Relaxed structures: F-43m CdS(110) on Pn-3m Cu2O(110)

3 cells of CdS(110) on 3 of Cu2O(110), with [1-1-2] along [1-11]; the film is strained by +2.3% and +2.3% in the plane and −2.4% along its normal. The learned potential PET-MAD placed the film on the substrate, for up to three pairs of terminations. DFT then relaxed up to 6 Å on each side of the interface, with the rest of the substrate held and the rest of the film rigid, and the same atoms of each slab alone.

The interface (33 Cd, 96 Cu, 48 O and 33 S atoms), relaxed in r2SCAN+rVV10:
210
Lattice="4.2398 5.996 0 -8.4796 5.996 0 0 0 57.6" pbc="T T F"
Cu -2.422 3.002 6.632
Cu 1.818 3.002 6.632
Cu -2.422 8.998 6.632
O -4.191 3.002 7.285
O 0.049 3.002 7.285
O -6.235 6.001 7.314
O -1.995 6.001 7.314
O 2.245 6.001 7.314
O -4.191 8.998 7.285
Cu -0.877 1.411 7.443
Cu -5.115 4.595 7.447
Cu -0.875 4.595 7.447
Cu -5.117 7.407 7.443
Cu -0.877 7.407 7.443
Cu -5.115 10.591 7.447
Cu -7.337 6.001 8.761
Cu -3.097 6.001 8.761
Cu 1.143 6.001 8.761
Cu -3.316 2.997 8.948
Cu 0.923 2.997 8.948
Cu -3.316 8.993 8.948
Cu -1 1.518 10.304
O -2.087 3.004 10.328
Cu -5.236 4.486 10.299
Cu -0.996 4.486 10.299
O -8.429 6.001 10.261
O -4.189 6.001 10.261
O 0.05 6.001 10.261
Cu -5.24 7.514 10.304
Cu -1 7.514 10.304
O -6.327 9 10.328
O -2.087 9 10.328
Cu -5.236 10.482 10.299
Cu -3.18 2.998 11.783
Cu 1.06 2.998 11.783
Cu -7.42 5.996 11.783
Cu -3.18 5.996 11.783
Cu 1.06 5.996 11.783
Cu -3.18 8.994 11.783
Cu -1.06 1.499 13.282
O -4.24 2.998 13.282
O 0 2.998 13.282
Cu -5.3 4.497 13.282
Cu -1.06 4.497 13.282
Cu 3.18 4.497 13.282
O -6.36 5.996 13.282
O -2.12 5.996 13.282
O 2.12 5.996 13.282
Cu -5.3 7.495 13.282
Cu -1.06 7.495 13.282
O -4.24 8.994 13.282
Cu -3.18 2.998 14.781
Cu 1.06 2.998 14.781
Cu -7.42 5.996 14.781
Cu -3.18 5.996 14.781
Cu 1.06 5.996 14.781
Cu -3.18 8.994 14.781
O 0 0 16.28
Cu -1.06 1.499 16.28
O -2.12 2.998 16.28
O 2.12 2.998 16.28
Cu -5.3 4.497 16.28
Cu -1.06 4.497 16.28
Cu 3.18 4.497 16.28
O -4.24 5.996 16.28
O 0 5.996 16.28
Cu -5.3 7.495 16.28
Cu -1.06 7.495 16.28
O -2.12 8.994 16.28
Cu -3.18 2.998 17.779
Cu 1.06 2.998 17.779
Cu -7.42 5.996 17.779
Cu -3.18 5.996 17.779
Cu 1.06 5.996 17.779
Cu -3.18 8.994 17.779
Cu -1.06 1.499 19.278
O -4.24 2.998 19.278
O 0 2.998 19.278
Cu -5.3 4.497 19.278
Cu -1.06 4.497 19.278
Cu 3.18 4.497 19.278
O -6.36 5.996 19.278
O -2.12 5.996 19.278
O 2.12 5.996 19.278
Cu -5.3 7.495 19.278
Cu -1.06 7.495 19.278
O -4.24 8.994 19.278
Cu -3.18 2.998 20.777
Cu 1.06 2.998 20.777
Cu -7.42 5.996 20.777
Cu -3.18 5.996 20.777
Cu 1.06 5.996 20.777
Cu -3.18 8.994 20.777
O 0 0 22.276
Cu -1.06 1.499 22.276
O -2.12 2.998 22.276
O 2.12 2.998 22.276
Cu -5.3 4.497 22.276
Cu -1.06 4.497 22.276
Cu 3.18 4.497 22.276
O -4.24 5.996 22.276
O 0 5.996 22.276
Cu -5.3 7.495 22.276
Cu -1.06 7.495 22.276
O -2.12 8.994 22.276
Cu -3.18 2.998 23.775
Cu 1.06 2.998 23.775
Cu -7.42 5.996 23.775
Cu -3.18 5.996 23.775
Cu 1.06 5.996 23.775
Cu -3.18 8.994 23.775
Cu -1.06 1.525 25.209
Cu -1.103 4.48 25.222
O 2.147 6.015 25.241
Cu -1.052 7.444 25.229
Cu -5.244 10.517 25.235
O 0.001 3.011 25.264
Cu -5.281 4.479 25.273
O -6.327 6.002 25.258
O -2.176 5.97 25.291
Cu -5.255 7.507 25.266
O -4.18 9.008 25.315
O 0.015 8.958 25.266
Cu 1.284 2.97 26.591
Cu 0.938 5.826 26.62
Cu -7.54 6.18 26.643
Cu -3.285 5.986 26.782
Cu -3.024 8.936 26.762
Cu -3.459 2.882 26.956
Cu -1.021 7.166 27.874
Cu -5.377 4.496 27.994
Cu 3.136 4.728 27.966
O -0.21 5.463 27.999
O -0.251 0.367 28.052
O -6.189 9.113 28.131
Cu -1.712 4.346 28.154
Cu -5.229 7.586 28.168
O -1.873 8.803 28.161
O -4.319 6.018 28.342
Cu -1.53 1.674 28.353
O -2.828 2.95 28.716
Cu 0.541 3.9 28.905
Cu -7.551 5.627 29.287
Cu -2.825 6.336 29.446
Cd -4.492 3.198 30.249
S 0.452 2.801 30.785
S -1.249 6.87 30.828
Cd -5.915 7.4 30.757
S -6.406 4.879 30.898
Cd 0.702 5.338 31.065
S -3.256 3.796 32.544
Cd -1.176 2.388 32.695
S 2.512 5.884 32.691
Cd -3.87 10.386 32.694
S -4.541 7.934 32.783
Cd -2.639 6.25 32.857
S 0.332 2.856 34.709
Cd -4.626 3.316 34.661
Cd 1.032 5.311 34.727
S -1.032 6.824 34.744
Cd -6.088 7.343 34.729
S -6.678 4.862 34.758
Cd -1.113 2.322 36.736
S -3.179 3.839 36.736
S 2.474 5.838 36.736
Cd -2.526 6.32 36.736
S -4.592 7.836 36.736
Cd -3.939 10.317 36.736
S 0.354 2.84 38.759
Cd -4.646 3.322 38.759
S -6.712 4.838 38.759
Cd 1.007 5.32 38.759
S -1.059 6.837 38.759
Cd -6.059 7.319 38.759
Cd -1.113 2.322 40.782
S -3.179 3.839 40.782
S 2.474 5.838 40.782
Cd -2.526 6.32 40.782
S -4.592 7.836 40.782
Cd -3.939 10.317 40.782
S 0.354 2.84 42.805
Cd -4.646 3.322 42.805
S -6.712 4.838 42.805
Cd 1.007 5.32 42.805
S -1.059 6.837 42.805
Cd -6.059 7.319 42.805
Cd -1.113 2.322 44.828
S -3.179 3.839 44.828
S 2.474 5.838 44.828
Cd -2.526 6.32 44.828
S -4.592 7.836 44.828
Cd -3.939 10.317 44.828
Cd 0.97 5.302 46.792
Cd -6.096 7.301 46.792
Cd -0.443 9.3 46.792
S 0.319 2.823 46.876
S -6.747 4.821 46.876
S -1.094 6.82 46.876
S -3.207 3.82 48.831
S 2.446 5.819 48.831
S -4.62 7.817 48.831
Cd -1.151 2.299 48.967
Cd -2.565 6.296 48.967
Cd -3.978 10.293 48.967
Cd 0.587 5.162 50.376
Cd -6.48 7.161 50.376
Cd -0.827 9.16 50.376
S 0.246 2.794 50.992
S -1.167 6.791 50.992
S -2.58 10.789 50.992

The strained slab of F-43m CdS(110) alone (33 Cd and 33 S atoms), relaxed in r2SCAN+rVV10:
66
Lattice="4.2398 5.996 0 -8.4796 5.996 0 0 0 33.6" pbc="T T F"
S 0.307 2.797 6.592
S -6.76 4.796 6.591
S -1.105 6.795 6.593
Cd 0.644 5.167 7.207
Cd -6.423 7.165 7.208
Cd -0.769 9.165 7.205
Cd -1.1 2.307 8.616
Cd -2.512 6.304 8.618
Cd -3.925 10.302 8.617
S -3.155 3.828 8.755
S 2.497 5.827 8.755
S -4.566 7.825 8.756
S 0.37 2.824 10.706
S -6.695 4.823 10.707
S -1.042 6.822 10.708
Cd -4.633 3.305 10.789
Cd 1.019 5.303 10.789
Cd -6.048 7.302 10.79
Cd -1.06 2.318 12.753
S -3.127 3.835 12.752
S 2.526 5.834 12.752
Cd -2.473 6.316 12.753
S -4.54 7.832 12.752
Cd -3.887 10.313 12.753
S 0.406 2.836 14.775
Cd -4.593 3.318 14.776
S -6.66 4.834 14.775
Cd 1.06 5.316 14.776
S -1.007 6.833 14.775
Cd -6.007 7.315 14.776
Cd -1.06 2.318 16.799
S -3.127 3.835 16.798
S 2.526 5.834 16.798
Cd -2.473 6.316 16.799
S -4.54 7.832 16.798
Cd -3.887 10.313 16.799
S 0.406 2.836 18.821
Cd -4.593 3.318 18.822
S -6.66 4.834 18.821
Cd 1.06 5.316 18.822
S -1.007 6.833 18.821
Cd -6.007 7.315 18.822
Cd -1.06 2.318 20.845
S -3.127 3.835 20.844
S 2.526 5.834 20.844
Cd -2.473 6.316 20.845
S -4.54 7.832 20.844
Cd -3.887 10.313 20.845
Cd -4.63 3.3 22.809
Cd 1.023 5.298 22.809
Cd -6.044 7.297 22.809
S 0.372 2.819 22.893
S -6.695 4.817 22.893
S -1.042 6.816 22.893
S -3.155 3.816 24.847
S 2.498 5.815 24.847
S -4.568 7.814 24.847
Cd -1.099 2.295 24.984
Cd -2.512 6.292 24.984
Cd -3.926 10.289 24.984
Cd 0.639 5.158 26.393
Cd -6.427 7.157 26.393
Cd -0.774 9.156 26.393
S 0.299 2.79 27.009
S -6.767 4.789 27.009
S -1.114 6.787 27.009
